Relaxed structures from a DFT study of anatase TiO2 with 4 Zr for Ti in 8 formula units; one quasi-random cell, stress-free

They can include metastable forms, forms that only their symmetry keeps from distorting, and reference structures, such as a clean host or a free molecule. Many lattices were held, and may come from another functional. Learned potentials proposed many of the starting structures, and made any amorphous part.

A crystal, started in the anatase structure (16 O, 4 Ti and 4 Zr atoms), loosely relaxed in PBEsol with the lattice free:
24
Lattice="3.8879 3.8882 0.0181 3.8835 -3.8834 0.0049 -0.0237 -0.0212 -10.1395" pbc="T T T"
Ti 3.794 0.104 -10.116
O 3.819 -1.963 -9.809
O 3.848 1.946 -9.738
O 3.872 0.068 -8.159
O 3.825 3.817 -8.159
Zr 3.865 -1.945 -7.724
Ti 3.866 1.949 -7.706
O 1.984 1.931 -7.234
O 5.733 1.941 -7.224
O 3.854 1.976 -5.658
O 3.851 -1.959 -5.609
Zr 5.811 -1.925 -5.05
Zr 5.779 1.926 -5.044
O 1.918 -0.002 -4.507
O 5.753 0 -4.439
O 5.817 -1.877 -2.871
O 5.828 1.872 -2.866
Zr 1.926 -0.014 -2.391
Ti 5.802 -0.01 -2.391
O 3.934 0.032 -1.941
O 7.684 -0.015 -1.936
O 5.803 0.014 -0.361
O 1.94 0.038 -0.308
Ti 7.646 0.07 0.02

A crystal, started in the anatase structure (TiZrO4), relaxed in PBEsol with the lattice free:
{"group": "P2_1", "cell": {"a": 5.496, "b": 5.489, "c": 10.145, "beta": 90.73}, "sites": [["O", "2a", 0.0007, 0.2486, 0.9455], ["O", "2a", 0.0053, 0.2521, 0.5315], ["O", "2a", 0.2519, 0.0178, 0.2146], ["O", "2a", 0.259, 0.4978, 0.3062], ["O", "2a", 0.2644, 0.5093, 0.6927], ["O", "2a", 0.2653, 0.9995, 0.7854], ["O", "2a", 0.4879, 0.7361, 0.9397], ["O", "2a", 0.4992, 0.7527, 0.5379], ["Ti", "2a", 0.2571, 0.4833, 0.4989], ["Ti", "2a", 0.4999, 0.7543, 0.7381], ["Zr", "2a", 0.0014, 0.2565, 0.7371], ["Zr", "2a", 0.2547, 0.9974, 0.9999]]}

A crystal, started in the anatase structure (TiZrO4), relaxed in r2SCAN+rVV10 with the lattice free:
{"group": "P2_1", "cell": {"a": 5.506, "b": 5.497, "c": 10.142, "beta": 90.8}, "sites": [["O", "2a", 0.0029, 0.2505, 0.9458], ["O", "2a", 0.0052, 0.2519, 0.5309], ["O", "2a", 0.2517, 0.0185, 0.2153], ["O", "2a", 0.2592, 0.498, 0.3059], ["O", "2a", 0.265, 0.509, 0.6926], ["O", "2a", 0.2655, 0.9991, 0.7846], ["O", "2a", 0.4854, 0.7332, 0.9398], ["O", "2a", 0.4991, 0.7529, 0.5375], ["Ti", "2a", 0.2572, 0.4842, 0.4987], ["Ti", "2a", 0.4995, 0.7542, 0.7378], ["Zr", "2a", 0.0015, 0.2568, 0.7369], ["Zr", "2a", 0.255, 0.9969, 0.9999]]}

A crystal, started in the anatase structure (TiZrO4), relaxed in LDA with the lattice free:
{"group": "P2_1", "cell": {"a": 5.436, "b": 5.413, "c": 10.123, "beta": 92.01}, "sites": [["O", "2a", 0.0033, 0.2579, 0.5325], ["O", "2a", 0.0054, 0.7248, 0.0559], ["O", "2a", 0.2304, 0.031, 0.2119], ["O", "2a", 0.2479, 0.503, 0.3063], ["O", "2a", 0.2735, 0.5156, 0.6911], ["O", "2a", 0.2912, 0.0135, 0.7888], ["O", "2a", 0.469, 0.7001, 0.9358], ["O", "2a", 0.4984, 0.2592, 0.461], ["Ti", "2a", 0.2554, 0.5025, 0.4983], ["Ti", "2a", 0.4872, 0.2577, 0.2618], ["Zr", "2a", 0.0156, 0.2615, 0.7385], ["Zr", "2a", 0.2569, 0.9787, 0.9999]]}
